Relaxed point defects in NaGa5S8 (Cmc21)

Each is one defect in a periodic cell, named by the atoms that it adds and removes. Nearby atoms may have rearranged, and its site needn't be the most stable one. Unless it was free, the lattice is the bulk crystal's, which may come from another functional.

One S vacancy (Ga40Na8S63, charge +2), relaxed in r2SCAN+rVV10:
111
Lattice="7.2897 -7.2396 0 7.2897 7.2396 0 0 0 23.3577" pbc="T T T"
Na 7.292 0.867 0.139
Na 3.642 -2.644 0.165
Na 10.94 -2.644 0.166
Na 7.292 -6.342 0.306
S 5.444 -4.542 1.564
S 9.14 -4.542 1.564
S 1.814 -0.921 1.581
S 5.484 -0.922 1.571
S 9.1 -0.922 1.571
S 12.769 -0.92 1.58
S 5.451 2.698 1.559
S 9.134 2.699 1.56
Ga 5.526 -2.733 2.913
Ga 9.058 -2.733 2.913
Ga 1.894 0.889 2.922
Ga 5.415 0.89 2.909
Ga 9.169 0.89 2.909
Ga 12.691 0.889 2.922
Ga 5.526 4.5 2.913
Ga 9.058 4.5 2.914
S 7.292 -6.443 4.307
S 3.649 -2.832 4.31
S 10.935 -2.832 4.31
S 7.292 0.793 4.307
S 7.292 -2.635 4.393
S 3.654 0.99 4.4
S 10.93 0.99 4.4
S 7.292 4.603 4.394
Ga 7.292 -4.577 5.637
Ga 3.649 -0.96 5.633
Ga 10.934 -0.96 5.633
Ga 7.292 2.66 5.635
S 5.368 -4.568 6.844
S 9.216 -4.569 6.844
S 5.572 -0.951 6.842
S 9.012 -0.95 6.843
S 1.724 -0.949 6.84
S 12.859 -0.949 6.839
S 5.368 2.671 6.843
S 9.215 2.67 6.843
Ga 5.471 -2.759 8.324
Ga 9.114 -2.759 8.324
Ga 1.826 0.859 8.322
Ga 5.468 0.86 8.321
Ga 9.116 0.86 8.322
Ga 12.758 0.859 8.322
Ga 5.471 4.481 8.321
Ga 9.114 4.481 8.321
S 7.292 -6.318 9.61
S 7.292 -2.831 9.615
S 3.647 -2.698 9.612
S 10.938 -2.698 9.611
S 3.647 0.787 9.613
S 10.937 0.787 9.613
S 7.292 0.924 9.61
S 7.292 4.41 9.611
Na 7.289 -0.954 11.571
Na 3.646 2.659 11.573
Na 10.933 2.659 11.573
Na 7.289 6.28 11.575
S 5.451 -2.72 13.24
S 9.127 -2.72 13.24
S 5.485 0.916 13.245
S 9.092 0.915 13.244
S 5.456 4.539 13.25
S 9.122 4.539 13.249
S 1.809 0.901 13.258
S 12.769 0.902 13.258
Ga 5.423 -0.903 14.536
Ga 9.155 -0.903 14.536
Ga 5.498 -4.523 14.554
Ga 9.079 -4.524 14.554
Ga 1.865 -0.901 14.571
Ga 12.712 -0.9 14.571
Ga 5.532 2.73 14.551
Ga 9.044 2.729 14.55
S 7.289 -0.789 15.994
S 3.669 2.825 16.004
S 10.907 2.825 16.003
S 7.288 6.449 16.028
S 7.288 -4.644 16.063
S 3.664 -1.036 16.068
S 10.913 -1.036 16.069
S 7.288 2.62 16.088
Ga 7.288 -2.7 17.194
Ga 3.74 0.913 17.209
Ga 10.837 0.913 17.209
Ga 7.288 4.562 17.282
S 5.411 -2.605 18.537
S 9.165 -2.605 18.538
S 1.79 0.954 18.47
S 12.787 0.953 18.471
S 5.583 0.948 18.601
S 8.995 0.949 18.601
S 5.413 4.588 18.616
S 9.164 4.588 18.616
Ga 4.917 -4.47 19.641
Ga 9.661 -4.471 19.641
Ga 1.846 -0.815 20.056
Ga 5.472 -0.83 20.11
Ga 9.104 -0.83 20.111
Ga 12.731 -0.815 20.056
Ga 5.546 2.772 20.075
Ga 9.031 2.772 20.075
S 7.289 6.802 21.253
S 7.288 -1.079 21.39
S 3.638 -0.836 21.366
S 10.939 -0.837 21.366
S 3.666 2.697 21.357
S 10.911 2.697 21.356
S 7.288 2.847 21.447

One S vacancy (Ga40Na8S63, charge -2), loosely relaxed in r2SCAN+rVV10:
111
Lattice="7.2897 -7.2396 0 7.2897 7.2396 0 0 0 23.3577" pbc="T T T"
S 5.439 -4.56 1.595
S 9.127 -4.56 1.598
S 1.801 -0.941 1.596
S 5.48 -0.939 1.592
S 9.088 -0.941 1.598
S 12.777 -0.937 1.6
S 5.445 2.682 1.599
S 9.13 2.678 1.596
Ga 9.065 -2.751 2.921
Ga 5.506 -2.75 2.916
Ga 1.861 0.87 2.92
Ga 5.42 0.868 2.918
Ga 9.149 0.868 2.921
Ga 12.709 0.873 2.922
Ga 5.51 4.491 2.922
Ga 9.067 4.487 2.919
S 3.642 -2.838 4.349
S 10.933 -2.841 4.348
S 7.284 -6.457 4.351
S 7.282 -2.656 4.411
S 7.281 0.781 4.351
S 3.642 0.966 4.41
S 10.929 0.963 4.414
S 7.287 4.583 4.415
Ga 7.284 -4.582 5.667
Ga 3.641 -0.962 5.663
Ga 10.931 -0.967 5.665
Ga 7.273 2.655 5.67
S 5.365 -4.575 6.883
S 9.203 -4.572 6.881
S 9.015 -0.962 6.882
S 12.834 -0.966 6.904
S 1.725 -0.946 6.88
S 5.545 -0.945 6.899
S 5.367 2.666 6.909
S 9.188 2.666 6.885
Ga 5.463 -2.767 8.379
Ga 9.106 -2.766 8.384
Ga 1.822 0.86 8.38
Ga 5.448 0.858 8.411
Ga 9.097 0.852 8.374
Ga 12.745 0.858 8.383
Ga 5.454 4.471 8.418
Ga 9.09 4.482 8.374
S 3.628 -2.725 9.642
S 7.285 -6.34 9.652
S 7.282 -2.806 9.659
S 10.912 -2.75 9.686
S 3.622 0.842 9.69
S 10.917 0.821 9.654
S 7.284 0.885 9.67
S 7.287 4.454 9.683
Na 7.217 -0.998 11.814
Na 10.774 2.686 11.781
Na 7.294 6.364 11.839
Na 3.406 2.668 12.003
S 12.554 0.736 12.998
S 5.261 -2.679 13.069
S 5.413 0.872 13.24
S 8.983 0.987 13.234
S 5.415 4.437 13.206
S 9.063 4.618 13.281
S 8.944 -2.718 13.369
S 1.623 1.093 13.485
Ga 5.747 -4.629 14.29
Ga 5.384 -0.979 14.537
Ga 12.613 -0.948 14.471
Ga 1.847 -0.795 14.612
Ga 9.045 -0.835 14.567
Ga 5.453 2.668 14.614
Ga 9.097 2.782 14.594
Ga 8.101 -4.331 14.854
S 11.065 2.808 15.853
S 10.884 -0.972 16.017
S 7.226 -0.868 15.988
S 3.668 2.853 16
S 7.191 6.471 15.952
S 3.631 -0.992 16.08
S 7.317 2.652 16.06
Ga 7.662 -3.018 17.011
Ga 3.732 1.017 17.216
Ga 10.998 0.991 17.197
Ga 7.283 4.596 17.247
S 5.64 -2.729 18.387
S 9.247 4.596 18.444
S 1.806 1.018 18.492
S 5.642 0.964 18.499
S 9.106 0.961 18.501
S 12.918 0.966 18.469
S 5.413 4.583 18.547
S 9.375 -2.623 18.616
Ga 5.563 -4.434 19.911
Ga 5.62 -0.93 19.852
Ga 1.922 -0.82 19.904
Ga 9.179 2.795 19.924
Ga 9.204 -4.433 20.011
Ga 9.234 -0.825 20.017
Ga 12.854 -0.828 19.972
Ga 5.526 2.741 19.988
S 3.778 -0.824 21.157
S 11.013 2.766 21.21
S 7.414 6.356 21.248
S 7.349 -4.412 21.285
S 7.375 -0.871 21.269
S 11.069 -0.71 21.33
S 3.73 2.682 21.34
S 7.374 2.854 21.26
Na 3.643 -2.599 23.205
Na 7.264 1.009 23.242
Na 7.273 -6.266 23.252
Na 10.955 -2.612 23.252

One S vacancy (Ga40Na8S63, charge -1, atomic moments summing to 0.6 μB), relaxed in r2SCAN+rVV10:
111
Lattice="7.2897 -7.2396 0 7.2897 7.2396 0 0 0 23.3577" pbc="T T T"
S 5.437 -4.551 1.58
S 9.123 -4.551 1.584
S 1.801 -0.933 1.576
S 5.477 -0.932 1.576
S 9.083 -0.931 1.581
S 12.772 -0.931 1.581
S 5.444 2.689 1.584
S 9.126 2.686 1.579
Ga 5.506 -2.742 2.904
Ga 9.059 -2.742 2.908
Ga 1.863 0.875 2.906
Ga 5.416 0.876 2.906
Ga 9.151 0.878 2.908
Ga 12.704 0.878 2.907
Ga 5.51 4.499 2.908
Ga 9.062 4.495 2.904
S 7.283 -6.457 4.331
S 3.64 -2.836 4.331
S 10.929 -2.837 4.331
S 7.282 0.786 4.334
S 7.281 -2.648 4.4
S 3.64 0.973 4.399
S 10.928 0.971 4.401
S 7.286 4.589 4.401
Ga 7.283 -4.582 5.643
Ga 3.639 -0.96 5.642
Ga 10.928 -0.963 5.644
Ga 7.278 2.659 5.651
S 5.367 -4.576 6.871
S 9.197 -4.572 6.87
S 1.726 -0.95 6.873
S 9.014 -0.955 6.873
S 12.836 -0.961 6.882
S 5.544 -0.944 6.884
S 5.367 2.669 6.888
S 9.191 2.668 6.88
Ga 5.461 -2.766 8.359
Ga 9.104 -2.765 8.364
Ga 1.82 0.858 8.363
Ga 5.45 0.861 8.385
Ga 9.1 0.853 8.366
Ga 12.747 0.855 8.364
Ga 5.455 4.475 8.387
Ga 9.093 4.48 8.366
S 7.285 -6.335 9.642
S 7.28 -2.806 9.647
S 3.635 -2.714 9.639
S 10.925 0.82 9.648
S 10.915 -2.735 9.664
S 3.625 0.841 9.673
S 7.281 0.891 9.658
S 7.282 4.449 9.667
Na 10.897 2.685 11.741
Na 7.23 -0.982 11.765
Na 7.287 6.343 11.773
Na 3.431 2.696 11.886
S 12.665 0.803 13.131
S 5.391 -2.729 13.211
S 9.026 1.023 13.223
S 5.418 4.469 13.218
S 5.398 0.863 13.265
S 9.13 4.678 13.273
S 9.017 -2.672 13.369
S 1.632 1.146 13.514
Ga 5.746 -4.615 14.481
Ga 12.644 -0.947 14.528
Ga 5.397 -0.952 14.595
Ga 1.832 -0.768 14.642
Ga 9.09 -0.785 14.564
Ga 5.429 2.688 14.593
Ga 9.094 2.828 14.568
Ga 8.49 -4.286 14.944
S 11.041 2.822 15.91
S 10.889 -0.962 16.037
S 7.264 -0.825 16.009
S 7.299 2.663 16.03
S 3.611 2.862 16.013
S 7.205 6.469 15.994
S 3.622 -0.973 16.099
Ga 7.568 -2.931 17.026
Ga 10.977 0.988 17.24
Ga 3.684 1.009 17.262
Ga 7.282 4.578 17.274
S 5.593 -2.758 18.364
S 9.072 0.947 18.499
S 12.903 0.948 18.476
S 1.757 0.989 18.495
S 5.612 0.964 18.488
S 5.402 4.562 18.547
S 9.232 4.56 18.464
S 9.33 -2.673 18.56
Ga 5.588 -0.938 19.841
Ga 5.54 -4.465 19.925
Ga 1.883 -0.853 19.921
Ga 9.166 -4.461 20.009
Ga 9.195 -0.863 19.982
Ga 12.829 -0.85 19.982
Ga 5.501 2.73 20.007
Ga 9.149 2.761 19.956
S 3.754 -0.866 21.143
S 7.345 -0.903 21.235
S 10.995 2.729 21.217
S 7.325 -4.43 21.284
S 11.017 -0.779 21.297
S 3.69 2.662 21.327
S 7.342 2.815 21.281
S 7.379 6.337 21.261
Na 3.649 -2.645 23.246
Na 7.277 -6.287 23.295
Na 10.933 -2.658 23.299
Na 7.27 0.935 23.282

One Ga vacancy (Ga39Na8S64, charge -3), relaxed in r2SCAN+rVV10:
111
Lattice="7.2897 -7.2396 0 7.2897 7.2396 0 0 0 23.3577" pbc="T T T"
Na 7.29 -6.273 0.191
Na 3.658 -2.69 0.197
Na 10.925 -2.688 0.197
Na 7.292 0.929 0.19
S 5.409 -4.542 1.517
S 9.173 -4.543 1.516
S 1.824 -0.923 1.515
S 5.483 -0.908 1.516
S 9.098 -0.91 1.516
S 12.759 -0.923 1.517
S 5.47 2.705 1.577
S 9.113 2.705 1.579
Ga 5.644 -2.738 2.9
Ga 8.938 -2.74 2.901
Ga 1.754 0.893 2.924
Ga 5.388 0.866 2.9
Ga 9.194 0.864 2.9
Ga 12.827 0.894 2.924
Ga 5.516 4.542 2.903
Ga 9.067 4.544 2.903
S 7.29 -6.375 4.288
S 3.661 -2.813 4.265
S 10.921 -2.812 4.264
S 7.291 0.788 4.294
S 7.29 -2.735 4.363
S 3.623 0.977 4.359
S 10.958 0.976 4.36
S 7.292 4.618 4.39
Ga 3.646 -0.96 5.607
Ga 10.935 -0.96 5.608
Ga 7.29 2.662 5.615
S 5.42 -4.565 6.83
S 9.161 -4.566 6.829
S 5.554 -0.968 6.849
S 9.026 -0.968 6.849
S 5.362 2.673 6.836
S 9.218 2.673 6.835
S 1.74 -0.929 6.854
S 12.841 -0.93 6.854
Ga 5.469 -2.889 8.274
Ga 9.112 -2.889 8.274
Ga 5.442 0.837 8.296
Ga 9.139 0.837 8.295
Ga 1.823 0.996 8.273
Ga 12.759 0.995 8.272
Ga 5.44 4.506 8.301
Ga 9.142 4.506 8.3
S 7.291 -6.352 9.62
S 7.291 -2.796 9.622
S 3.646 -2.671 9.635
S 10.935 -2.671 9.635
S 3.647 0.771 9.63
S 10.934 0.771 9.63
S 7.291 0.945 9.576
S 7.291 4.39 9.577
Na 7.289 -0.926 11.496
Na 3.648 2.664 11.509
Na 10.933 2.663 11.509
Na 7.288 6.252 11.498
S 5.451 -2.693 13.269
S 9.128 -2.694 13.269
S 1.801 0.926 13.268
S 5.489 0.926 13.271
S 9.092 0.925 13.272
S 12.778 0.925 13.269
S 5.449 4.545 13.27
S 9.131 4.546 13.271
Ga 5.51 -4.503 14.581
Ga 9.07 -4.503 14.581
Ga 1.864 -0.881 14.583
Ga 5.426 -0.885 14.584
Ga 9.154 -0.886 14.584
Ga 12.715 -0.882 14.583
Ga 5.51 2.737 14.585
Ga 9.069 2.737 14.585
S 7.29 -0.789 16.018
S 3.645 2.831 16.018
S 10.935 2.83 16.018
S 7.29 6.451 16.018
S 7.29 -4.599 16.08
S 3.644 -0.978 16.081
S 10.935 -0.977 16.081
S 7.289 2.641 16.083
Ga 7.29 -2.668 17.318
Ga 3.644 0.953 17.319
Ga 10.935 0.953 17.32
Ga 7.29 4.574 17.32
S 5.381 -2.677 18.552
S 9.199 -2.677 18.551
S 1.737 0.943 18.555
S 5.553 0.943 18.553
S 9.026 0.943 18.552
S 12.843 0.943 18.555
S 5.382 4.564 18.555
S 9.197 4.564 18.555
Ga 5.464 -0.867 20.049
Ga 9.115 -0.866 20.049
Ga 5.469 2.753 20.05
Ga 9.11 2.754 20.049
Ga 5.467 -4.485 20.051
Ga 9.112 -4.485 20.051
Ga 1.823 -0.866 20.053
Ga 12.757 -0.865 20.054
S 7.289 -4.454 21.329
S 7.29 -0.891 21.323
S 3.645 -0.845 21.332
S 10.935 -0.844 21.332
S 3.647 2.723 21.328
S 10.932 2.723 21.327
S 7.29 2.779 21.332
S 7.29 6.352 21.332

One Ga vacancy (Ga39Na8S64, charge -2, atomic moments summing to 0.7 μB), relaxed in r2SCAN+rVV10:
111
Lattice="7.2897 -7.2396 0 7.2897 7.2396 0 0 0 23.3577" pbc="T T T"
Na 7.291 -6.269 0.139
Na 3.654 -2.685 0.145
Na 10.927 -2.685 0.145
Na 7.29 0.913 0.142
S 5.408 -4.543 1.519
S 9.174 -4.543 1.519
S 1.83 -0.924 1.524
S 5.468 -0.902 1.519
S 9.113 -0.902 1.519
S 12.751 -0.924 1.523
S 5.47 2.704 1.579
S 9.112 2.704 1.579
Ga 5.642 -2.735 2.881
Ga 8.939 -2.735 2.881
Ga 1.75 0.894 2.913
Ga 5.385 0.871 2.893
Ga 9.196 0.871 2.894
Ga 12.831 0.894 2.913
Ga 5.511 4.539 2.894
Ga 9.071 4.539 2.894
S 7.291 -6.402 4.286
S 3.668 -2.821 4.274
S 10.913 -2.821 4.274
S 7.291 -2.695 4.347
S 7.29 0.778 4.295
S 3.614 0.987 4.369
S 10.967 0.987 4.369
S 7.291 4.629 4.386
Ga 3.645 -0.958 5.579
Ga 10.936 -0.958 5.578
Ga 7.291 2.665 5.562
S 5.561 -0.967 6.834
S 9.021 -0.967 6.834
S 1.733 -0.931 6.84
S 12.848 -0.931 6.841
S 5.355 2.673 6.813
S 9.226 2.673 6.813
S 5.805 -4.57 6.863
S 8.777 -4.57 6.863
Ga 5.517 -2.821 8.304
Ga 9.064 -2.821 8.304
Ga 5.457 0.845 8.271
Ga 9.124 0.845 8.271
Ga 1.775 0.925 8.307
Ga 12.807 0.925 8.307
Ga 5.456 4.495 8.276
Ga 9.125 4.495 8.276
S 3.658 -2.721 9.579
S 10.923 -2.721 9.579
S 3.636 0.811 9.576
S 10.945 0.812 9.575
S 7.29 0.938 9.565
S 7.291 4.391 9.568
S 7.291 -6.401 9.693
S 7.291 -2.745 9.692
Na 7.289 -0.86 11.597
Na 3.631 2.656 11.558
Na 10.948 2.656 11.559
Na 7.29 6.182 11.592
S 5.452 -2.694 13.268
S 9.128 -2.694 13.268
S 1.8 0.925 13.267
S 5.481 0.925 13.269
S 9.098 0.925 13.269
S 12.78 0.926 13.267
S 5.442 4.544 13.269
S 9.137 4.544 13.269
Ga 5.512 -4.503 14.588
Ga 9.068 -4.503 14.588
Ga 1.868 -0.88 14.589
Ga 5.423 -0.887 14.591
Ga 9.157 -0.887 14.591
Ga 12.712 -0.88 14.589
Ga 5.51 2.736 14.591
Ga 9.069 2.736 14.591
S 7.29 -0.789 16.018
S 3.645 2.83 16.017
S 10.934 2.83 16.017
S 7.29 6.448 16.017
S 7.29 -4.597 16.084
S 3.644 -0.977 16.085
S 10.936 -0.977 16.085
S 7.29 2.643 16.083
Ga 7.29 -2.666 17.328
Ga 3.645 0.956 17.329
Ga 10.934 0.956 17.329
Ga 7.29 4.575 17.33
S 5.377 -2.676 18.554
S 9.203 -2.676 18.554
S 1.735 0.944 18.558
S 5.557 0.945 18.557
S 9.023 0.945 18.557
S 12.845 0.944 18.558
S 5.38 4.564 18.56
S 9.199 4.564 18.56
Ga 5.468 -4.484 20.052
Ga 9.112 -4.484 20.052
Ga 1.823 -0.864 20.056
Ga 5.464 -0.866 20.051
Ga 9.116 -0.866 20.051
Ga 12.757 -0.864 20.057
Ga 5.471 2.753 20.055
Ga 9.108 2.753 20.055
S 7.29 -4.447 21.332
S 7.29 -0.902 21.325
S 3.646 -0.835 21.335
S 10.934 -0.835 21.335
S 3.647 2.719 21.33
S 10.933 2.719 21.33
S 7.29 2.784 21.342
S 7.29 6.346 21.336

One interstitial S atom (Ga40Na8S65, charge -2), loosely relaxed in r2SCAN+rVV10:
113
Lattice="7.2897 -7.2396 0 7.2897 7.2396 0 0 0 23.3577" pbc="T T T"
Na 7.462 -6.316 0.054
Na 3.76 -2.686 0.053
Na 11.032 -2.68 0.076
Na 7.426 0.916 0.059
S 5.611 -4.517 1.463
S 5.616 -0.9 1.502
S 12.912 -0.893 1.5
S 5.592 2.724 1.496
S 9.267 2.72 1.526
S 9.261 -4.515 1.579
S 1.941 -0.877 1.564
S 9.22 -0.916 1.563
Ga 5.672 -2.727 2.828
Ga 5.546 0.915 2.842
Ga 12.849 0.93 2.828
Ga 5.66 4.531 2.842
Ga 9.188 -2.714 2.932
Ga 1.995 0.92 2.932
Ga 9.321 0.912 2.877
Ga 9.215 4.528 2.875
S 3.825 -2.822 4.235
S 7.427 0.818 4.239
S 7.373 -6.39 4.296
S 11.103 -2.781 4.26
S 3.81 0.988 4.341
S 11.115 1.036 4.321
S 7.429 4.632 4.32
S 7.376 -2.643 4.373
Ga 3.926 -0.969 5.604
Ga 11.218 -0.895 5.601
Ga 7.422 2.69 5.569
Ga 7.314 -4.554 5.72
S 1.896 -0.929 6.612
S 9.189 -0.903 6.611
S 5.496 2.697 6.71
S 9.359 2.704 6.745
S 9.312 -4.541 6.764
S 5.714 -1.005 6.895
S 13.003 -0.844 6.89
S 5.516 -4.547 7.121
Ga 9.407 -2.627 8.132
Ga 2.124 0.79 8.139
Ga 9.194 0.844 8.187
Ga 5.598 0.868 8.192
Ga 5.594 4.529 8.191
Ga 9.18 4.562 8.186
Ga 5.63 -3.069 8.984
Ga 12.928 1.241 9
S 7.71 -6.765 9.507
S 11.106 -2.821 9.516
S 7.708 -2.324 9.502
S 3.824 0.969 9.526
S 7.398 1.044 9.487
S 7.389 4.347 9.49
S 3.543 -2.462 9.624
S 10.844 0.607 9.627
S 5.829 -4.53 10.79
Na 8.684 -4.548 10.92
Na 10.489 2.69 11.409
Na 7.156 -0.689 11.643
Na 7.155 6.067 11.648
S 9.027 -2.707 13.323
S 1.709 0.886 13.331
S 5.344 0.87 13.318
S 8.986 0.893 13.335
S 9.014 4.521 13.337
S 5.309 4.553 13.319
S 5.325 -2.651 13.351
S 12.651 0.836 13.35
Ga 5.406 -4.526 14.559
Ga 8.995 -4.527 14.621
Ga 5.387 2.711 14.561
Ga 8.964 2.707 14.648
Ga 1.76 -0.906 14.656
Ga 5.343 -0.887 14.693
Ga 9.047 -0.917 14.655
Ga 12.627 -0.927 14.692
S 7.186 -4.632 16.094
S 7.213 -0.803 16.121
S 7.166 2.601 16.106
S 3.555 2.818 16.059
S 10.842 2.806 16.051
S 7.209 6.418 16.115
S 3.533 -0.998 16.165
S 10.818 -1.018 16.167
Ga 7.202 -2.724 17.342
Ga 10.836 0.934 17.345
Ga 3.546 0.946 17.351
Ga 7.199 4.514 17.351
S 5.294 -2.713 18.595
S 9.116 -2.72 18.591
S 1.642 0.929 18.604
S 5.463 0.925 18.594
S 8.932 0.927 18.602
S 12.757 0.92 18.586
S 5.294 4.524 18.605
S 9.116 4.519 18.59
Ga 5.388 -4.522 20.074
Ga 9.028 -4.508 20.085
Ga 1.736 -0.902 20.054
Ga 5.383 -0.892 20.059
Ga 9.03 -0.902 20.054
Ga 12.671 -0.888 20.062
Ga 5.384 2.718 20.088
Ga 9.03 2.729 20.083
S 3.559 -0.853 21.345
S 7.21 -0.929 21.345
S 7.208 6.312 21.347
S 7.207 -4.459 21.371
S 10.849 -0.851 21.35
S 3.561 2.683 21.377
S 10.858 2.679 21.367
S 7.21 2.779 21.374

One interstitial S atom (Ga40Na8S65, charge -1, atomic moments summing to 0.7 μB), relaxed in r2SCAN+rVV10:
113
Lattice="7.2897 -7.2396 0 7.2897 7.2396 0 0 0 23.3577" pbc="T T T"
Na 7.464 -6.315 0.025
Na 3.769 -2.683 0.021
Na 11.042 -2.685 0.04
Na 7.432 0.921 0.031
S 5.611 -4.521 1.489
S 5.622 -0.9 1.528
S 12.914 -0.899 1.524
S 5.593 2.721 1.533
S 9.271 2.719 1.549
S 9.275 -4.519 1.6
S 1.946 -0.884 1.573
S 9.229 -0.917 1.574
Ga 5.673 -2.727 2.842
Ga 12.852 0.923 2.842
Ga 9.201 -2.711 2.935
Ga 2.006 0.908 2.933
Ga 5.551 0.909 2.865
Ga 9.32 0.906 2.883
Ga 5.661 4.532 2.863
Ga 9.215 4.529 2.884
S 7.389 -6.406 4.307
S 3.822 -2.833 4.259
S 11.104 -2.782 4.298
S 7.432 0.81 4.269
S 11.111 1.039 4.341
S 7.39 -2.628 4.383
S 3.81 0.985 4.375
S 7.432 4.638 4.35
Ga 3.893 -0.978 5.602
Ga 11.188 -0.887 5.604
Ga 7.429 2.69 5.569
Ga 7.339 -4.551 5.669
S 1.881 -0.929 6.661
S 9.174 -0.9 6.659
S 5.497 2.696 6.732
S 9.283 -4.54 6.829
S 9.355 2.704 6.781
S 5.687 -1.018 6.934
S 12.98 -0.831 6.933
S 5.504 -4.546 7.019
Ga 9.377 -2.621 8.181
Ga 2.097 0.785 8.189
Ga 5.577 0.885 8.219
Ga 9.198 0.853 8.217
Ga 5.571 4.512 8.219
Ga 9.173 4.555 8.217
Ga 5.584 -2.95 8.766
Ga 12.896 1.125 8.788
S 7.652 -2.301 9.546
S 7.387 1.036 9.514
S 7.372 4.333 9.519
S 7.664 -6.791 9.553
S 11.089 -2.817 9.559
S 3.543 -2.441 9.648
S 3.812 0.973 9.567
S 10.854 0.593 9.653
S 5.818 -4.524 10.509
Na 8.732 -4.547 11.032
Na 10.529 2.689 11.504
Na 7.162 -0.678 11.729
Na 7.165 6.037 11.73
S 5.345 -2.671 13.314
S 9.04 -2.711 13.32
S 1.727 0.891 13.324
S 5.341 0.874 13.294
S 8.997 0.899 13.323
S 12.67 0.861 13.311
S 5.307 4.55 13.299
S 9.03 4.519 13.327
Ga 5.421 -4.524 14.564
Ga 9.009 -4.528 14.632
Ga 9.055 -0.912 14.649
Ga 5.392 2.711 14.556
Ga 1.768 -0.906 14.652
Ga 5.341 -0.892 14.658
Ga 12.629 -0.916 14.656
Ga 8.969 2.709 14.651
S 10.852 2.808 16.039
S 7.193 -4.631 16.091
S 3.546 -1.003 16.143
S 10.835 -1.009 16.141
S 7.206 -0.808 16.089
S 7.169 2.608 16.096
S 3.567 2.816 16.056
S 7.204 6.423 16.087
Ga 7.202 -2.716 17.34
Ga 3.555 0.938 17.348
Ga 10.844 0.937 17.343
Ga 7.195 4.525 17.346
S 5.293 -2.71 18.585
S 9.12 -2.712 18.576
S 1.644 0.924 18.586
S 5.475 0.921 18.581
S 8.935 0.924 18.586
S 12.764 0.919 18.577
S 5.289 4.531 18.592
S 9.118 4.525 18.573
Ga 1.737 -0.902 20.046
Ga 9.029 -0.901 20.049
Ga 5.389 -4.52 20.064
Ga 9.032 -4.507 20.065
Ga 5.384 -0.891 20.053
Ga 12.674 -0.887 20.058
Ga 5.387 2.72 20.069
Ga 9.03 2.732 20.065
S 7.209 -0.934 21.343
S 3.559 -0.843 21.339
S 10.85 -0.843 21.344
S 7.211 6.305 21.344
S 7.212 -4.457 21.355
S 3.564 2.682 21.36
S 10.855 2.68 21.353
S 7.211 2.781 21.359

One interstitial Ga atom (Ga41Na8S64, charge +3), loosely relaxed in r2SCAN+rVV10:
113
Lattice="7.2897 -7.2396 0 7.2897 7.2396 0 0 0 23.3577" pbc="T T T"
S 5.473 -4.509 1.569
S 9.109 -4.509 1.57
S 1.778 -0.914 1.556
S 5.48 -0.902 1.604
S 9.099 -0.903 1.604
S 12.803 -0.914 1.554
S 5.456 2.697 1.573
S 9.127 2.696 1.572
Ga 2.032 0.901 2.792
Ga 12.548 0.9 2.79
Ga 5.371 4.517 2.822
Ga 9.209 4.515 2.821
Ga 5.529 -2.712 2.903
Ga 9.052 -2.713 2.904
Ga 5.459 0.906 2.908
Ga 9.123 0.905 2.908
S 7.289 -6.319 4.298
S 7.291 4.498 4.349
S 3.653 -2.832 4.358
S 10.927 -2.834 4.358
S 7.29 -2.6 4.422
S 7.29 0.795 4.372
S 3.656 1.026 4.413
S 10.926 1.026 4.413
Ga 3.728 -0.925 5.581
Ga 10.853 -0.925 5.579
Ga 7.289 6.354 5.658
Ga 7.29 -4.445 5.75
Ga 7.29 2.582 5.765
S 5.357 -4.523 6.914
S 9.223 -4.523 6.913
S 5.556 -0.911 6.903
S 9.024 -0.912 6.901
S 5.356 2.691 6.916
S 9.225 2.691 6.917
S 1.829 -0.912 6.983
S 12.749 -0.91 6.984
Ga 5.471 -2.692 8.421
Ga 9.109 -2.693 8.42
Ga 5.461 0.868 8.429
Ga 9.117 0.867 8.428
Ga 1.825 1.064 8.528
Ga 12.754 1.067 8.531
Ga 5.466 4.363 8.517
Ga 9.113 4.359 8.523
S 7.29 -6.354 9.745
S 7.29 -2.785 9.689
S 3.659 -2.655 9.717
S 10.922 -2.656 9.715
S 3.655 0.849 9.732
S 10.924 0.848 9.731
S 7.289 0.918 9.687
S 7.288 4.476 9.746
Na 7.291 -0.93 11.869
Na 3.647 2.72 11.894
Na 10.935 2.719 11.895
Na 7.291 6.294 11.938
S 5.454 -2.699 13.236
S 9.129 -2.699 13.236
S 1.808 0.919 13.235
S 5.486 0.922 13.231
S 9.097 0.921 13.231
S 12.774 0.919 13.235
S 5.449 4.539 13.243
S 9.134 4.539 13.242
Ga 5.53 -4.508 14.578
Ga 9.053 -4.508 14.578
Ga 1.889 -0.886 14.584
Ga 5.411 -0.885 14.576
Ga 9.172 -0.885 14.576
Ga 12.694 -0.886 14.584
Ga 5.53 2.727 14.582
Ga 9.053 2.727 14.581
S 7.292 -0.786 15.972
S 3.646 2.832 15.972
S 10.937 2.832 15.973
S 7.291 6.451 15.974
S 7.291 -4.615 16.062
S 3.65 -0.994 16.064
S 10.933 -0.994 16.064
S 7.291 2.626 16.066
Ga 7.291 -2.661 17.276
Ga 3.648 0.959 17.28
Ga 10.934 0.959 17.28
Ga 7.291 4.578 17.282
S 5.363 -2.673 18.488
S 9.219 -2.673 18.488
S 1.72 0.944 18.492
S 5.574 0.949 18.494
S 9.008 0.949 18.494
S 12.863 0.943 18.492
S 5.365 4.567 18.498
S 9.217 4.567 18.499
Ga 5.468 -4.484 19.953
Ga 9.114 -4.483 19.954
Ga 1.823 -0.862 19.965
Ga 5.469 -0.864 19.956
Ga 9.113 -0.864 19.956
Ga 12.758 -0.863 19.965
Ga 5.47 2.757 19.965
Ga 9.112 2.757 19.965
S 7.291 -4.384 21.25
S 7.291 -0.941 21.256
S 3.649 -0.775 21.259
S 10.933 -0.775 21.259
S 3.642 2.675 21.258
S 10.939 2.675 21.258
S 7.291 2.845 21.264
S 7.291 6.306 21.267
Na 7.287 -6.252 23.132
Na 3.719 -2.665 23.13
Na 10.859 -2.666 23.13
Na 7.289 0.944 23.143
